Relaxed surfaces of SbSeBr (P321)

Miller indices refer to the conventional cell with roughly a = 14.5 Å, c = 13.7 Å. A slab's termination, or an adsorbate's site, needn't be the most stable one. Unless it was free, the lattice is the bulk crystal's, which may come from another functional.

A (0001) slab (26 Br, 26 Sb and 26 Se atoms), relaxed in r2SCAN+D4:
78
Lattice="14.498 0 0 -7.249 12.5557 0 0 0 24.5842" pbc="T T F"
Se 2.221 0.639 7.167
Se 12.834 1.605 7.167
Se 8.919 2.561 7.155
Se 5.007 3.551 7.155
Se 1.122 4.509 7.167
Se -2.796 5.48 7.165
Se 7.821 6.444 7.155
Se 3.902 7.394 7.165
Se 0 8.37 7.155
Se -3.905 9.329 7.167
Se 6.691 10.313 7.167
Se 2.783 11.273 7.167
Se -1.105 12.237 7.165
Sb 0 0 8.693
Sb 10.594 0.963 8.673
Sb 6.699 1.929 8.692
Sb 2.786 2.9 8.673
Sb -1.118 3.864 8.727
Sb 9.478 4.837 8.692
Sb 5.57 5.79 8.692
Sb 1.678 6.762 8.683
Sb -2.232 7.721 8.683
Sb 8.367 8.694 8.673
Sb 4.462 9.655 8.727
Sb 0.554 10.628 8.683
Sb -3.344 11.592 8.727
Br 8.353 0.351 10.558
Br 4.454 1.258 10.596
Br 0.526 2.283 10.591
Br 11.182 3.229 10.596
Br 7.249 4.185 10.604
Br 3.376 5.146 10.558
Br -0.557 6.112 10.597
Br 10.018 7.058 10.558
Br 6.111 8.069 10.596
Br 2.234 9.018 10.597
Br -1.678 9.982 10.597
Br -5.535 10.959 10.591
Br 5.009 11.869 10.591
Br 12.258 0.686 13.993
Br 1.714 1.597 13.993
Br 5.571 2.574 13.987
Br 9.483 3.538 13.987
Br -1.138 4.486 13.988
Br 2.769 5.497 14.026
Br 6.692 6.444 13.987
Br -3.873 7.409 14.026
Br 0 8.37 13.98
Br 3.933 9.327 13.988
Br 7.775 10.273 13.993
Br -2.795 11.298 13.988
Br 1.104 12.205 14.026
Sb 0 0 15.891
Sb 3.905 0.963 15.857
Sb 7.803 1.928 15.901
Sb 11.711 2.901 15.857
Sb 1.118 3.862 15.911
Sb 5.017 4.834 15.901
Sb 8.927 5.794 15.901
Sb -1.679 6.766 15.892
Sb 2.229 7.719 15.892
Sb 6.131 8.692 15.857
Sb -4.464 9.656 15.911
Sb -0.55 10.627 15.892
Sb 3.345 11.593 15.911
Se 6.144 0.318 17.419
Se 10.032 1.282 17.418
Se -0.558 2.243 17.417
Se 3.344 3.227 17.418
Se 7.249 4.185 17.429
Se 11.151 5.161 17.419
Se 0.572 6.112 17.429
Se 4.453 7.076 17.419
Se 8.371 8.047 17.418
Se -2.242 9.005 17.429
Se 1.67 9.995 17.429
Se 5.585 10.951 17.417
Se -5.028 11.917 17.417

A (0001) slab (26 Br, 26 Sb and 26 Se atoms), relaxed in r2SCAN+D4:
78
Lattice="14.498 0 0 -7.249 12.5557 0 0 0 24.5704" pbc="T T F"
Br 12.284 0.641 7.159
Br 1.662 1.596 7.159
Br 5.567 2.547 7.15
Br 9.509 3.547 7.15
Br -1.141 4.506 7.156
Br 2.807 5.495 7.159
Br 6.671 6.461 7.15
Br -3.894 7.377 7.159
Br 0 8.37 7.155
Br 3.917 9.314 7.156
Br 7.8 10.318 7.159
Br -2.776 11.291 7.156
Br 1.086 12.239 7.159
Sb 3.9 0.963 9.021
Sb 11.714 2.896 9.021
Sb -1.681 6.767 9.047
Sb 2.229 7.716 9.047
Sb 6.133 8.697 9.021
Sb -0.548 10.628 9.047
Sb 0 0 9.063
Sb 7.809 1.933 9.056
Sb 1.12 3.867 9.078
Sb 5.019 4.827 9.056
Sb 8.92 5.796 9.056
Sb -4.46 9.652 9.078
Sb 3.34 11.592 9.078
Se 6.137 0.343 10.555
Se 10.039 1.274 10.59
Se -0.533 2.272 10.588
Se 3.333 3.224 10.59
Se 7.249 4.185 10.605
Se 11.132 5.143 10.555
Se 0.557 6.12 10.596
Se 4.478 7.069 10.555
Se 8.375 8.057 10.59
Se -2.228 9.013 10.596
Se 1.671 9.978 10.596
Se 5.548 10.958 10.588
Se -5.014 11.881 10.588
Se 2.235 0.675 13.982
Se 12.797 1.598 13.982
Se 8.92 2.577 13.974
Se 5.021 3.542 13.974
Se 1.126 4.498 13.98
Se -2.771 5.487 14.015
Se 7.806 6.436 13.974
Se 3.883 7.412 14.015
Se 0 8.37 13.965
Se -3.916 9.332 13.98
Se 6.716 10.283 13.982
Se 2.79 11.281 13.98
Se -1.112 12.212 14.015
Sb 0 0 15.507
Sb 10.589 0.963 15.492
Sb 6.701 1.927 15.524
Sb 2.789 2.904 15.492
Sb -1.116 3.859 15.55
Sb 9.478 4.839 15.524
Sb 5.568 5.789 15.524
Sb 1.671 6.76 15.514
Sb -2.23 7.729 15.514
Sb 8.369 8.689 15.492
Sb 4.465 9.66 15.55
Sb 0.56 10.623 15.514
Sb -3.349 11.593 15.55
Br 8.335 0.316 17.412
Br 4.473 1.265 17.415
Br 0.551 2.238 17.411
Br 11.166 3.242 17.415
Br 7.249 4.185 17.415
Br 3.355 5.179 17.412
Br -0.578 6.094 17.42
Br 10.056 7.06 17.412
Br 6.108 8.049 17.415
Br 2.26 9.008 17.42
Br -1.682 10.009 17.42
Br -5.587 10.959 17.411
Br 5.035 11.914 17.411
